Relaxed crystal structures

Ba2Zn3Se5 (I4/mmm), relaxed in r2SCAN:
{"group": "I4/mmm", "cell": {"a": 4.476, "c": 31.29}, "sites": [["Ba", "4e", 0, 0, 0.4047], ["Zn", "2a", 0, 0, 0], ["Zn", "4d", 0, 0.5, 0.25], ["Se", "2b", 0, 0, 0.5], ["Se", "4e", 0, 0, 0.0794], ["Se", "4e", 0, 0, 0.2888]]}

Ba2Zn3Se5 (Cm), relaxed in r2SCAN:
{"group": "Cm", "cell": {"a": 14.159, "b": 4.192, "c": 10.22, "beta": 114.15}, "sites": [["Ba", "2a", 0.18, 0.5, 0.167], ["Ba", "2a", 0.8185, 0.5, 0.7696], ["Zn", "2a", 0.9917, 0, 0.2383], ["Zn", "2a", 0.3623, 0, 0.4482], ["Zn", "2a", 0.0696, 0, 0.8078], ["Se", "2a", -0.0087, 0, -0.0105], ["Se", "2a", 0.1714, 0, 0.4088], ["Se", "2a", 0.389, 0, 0.2285], ["Se", "2a", 0.9121, 0, 0.5884], ["Se", "2a", 0.6694, 0, 0.8384]]}

Ba2Zn3Se5 (Pca21), relaxed in r2SCAN:
{"group": "Pca2_1", "cell": {"a": 6.797, "b": 50.788, "c": 6.626}, "sites": [["Zn", "4a", 0.4162, 0.0195, 0.6224], ["Se", "4a", 0.4204, 0.02, -0.0062], ["Zn", "4a", 0.9166, 0.0598, 0.622], ["Se", "4a", 0.92, 0.0591, -0.0064], ["Zn", "4a", 0.4158, 0.0984, 0.623], ["Se", "4a", 0.4204, 0.0995, -0.0058], ["Zn", "4a", 0.9176, 0.1397, 0.6212], ["Se", "4a", 0.9189, 0.1377, -0.0073], ["Zn", "4a", 0.4157, 0.1764, 0.6245], ["Se", "4a", 0.4183, 0.1798, -0.0062], ["Zn", "4a", 0.9107, 0.2195, 0.625], ["Se", "4a", 0.9183, 0.2147, -0.0109], ["Ba", "4a", 0.0086, 0.2724, 0.0879], ["Se", "4a", -0.0015, 0.2702, 0.5814], ["Ba", "4a", 0.502, 0.3366, 0.0833], ["Se", "4a", 0.499, 0.3375, 0.5826], ["Ba", "4a", 0.0004, 0.4023, 0.0825], ["Se", "4a", -0.0004, 0.4019, 0.5827], ["Ba", "4a", 0.5001, 0.4673, 0.0825], ["Se", "4a", 0.4998, 0.4675, 0.5827]]}

Ba2Zn3Se5 (Cmcm), relaxed in r2SCAN:
{"group": "Cmcm", "cell": {"a": 4.089, "b": 13.325, "c": 21.254}, "sites": [["Ba", "8f", 0, 0.5294, 0.1409], ["Zn", "8f", 0, 0.7588, 0.0589], ["Zn", "4c", 0, 0.7457, 0.25], ["Se", "8f", 0, 0.8473, 0.156], ["Se", "8f", 0, 0.1468, 0.0415], ["Se", "4c", 0, 0.1265, 0.25]]}

Ba2Zn3Se5 (Cm), relaxed in r2SCAN:
{"group": "Cm", "cell": {"a": 13.829, "b": 4.079, "c": 9.845, "beta": 103.62}, "sites": [["Ba", "2a", 0.967, 0.5, 0.2], ["Ba", "2a", 0.37, 0, 0.6974], ["Zn", "2a", 0.7545, 0, 0.2951], ["Zn", "2a", 0.601, 0.5, 0.5506], ["Zn", "2a", 0.127, 0.5, 0.9156], ["Se", "2a", 0.0208, 0, 0.928], ["Se", "2a", 0.7892, 0, 0.0701], ["Se", "2a", 0.6652, 0.5, 0.3395], ["Se", "2a", 0.4202, 0.5, 0.4687], ["Se", "2a", 0.1678, 0.5, 0.6825]]}

Ba2Zn3Se5 (Cmc21), relaxed in r2SCAN:
{"group": "Cmc2_1", "cell": {"a": 25.578, "b": 6.844, "c": 6.681}, "sites": [["Zn", "4a", 0, 0.1637, 0.625], ["Se", "4a", 0, 0.1676, 0.9921], ["Zn", "8b", 0.0794, 0.6597, 0.6225], ["Se", "8b", 0.0746, 0.668, 0.9861], ["Ba", "8b", 0.1891, 0.76, 0.0824], ["Se", "8b", 0.1802, 0.7511, 0.5738]]}

Ba2Zn3Se5 (I-4m2), relaxed in r2SCAN:
{"group": "I-4m2", "cell": {"a": 4.017, "c": 32.245}, "sites": [["Ba", "4e", 0, 0, 0.1469], ["Zn", "4f", 0, 0.5, 0.0434], ["Zn", "2d", 0, 0.5, 0.75], ["Se", "2a", 0, 0, 0], ["Se", "4e", 0, 0, 0.4107], ["Se", "4e", 0, 0, 0.2956]]}
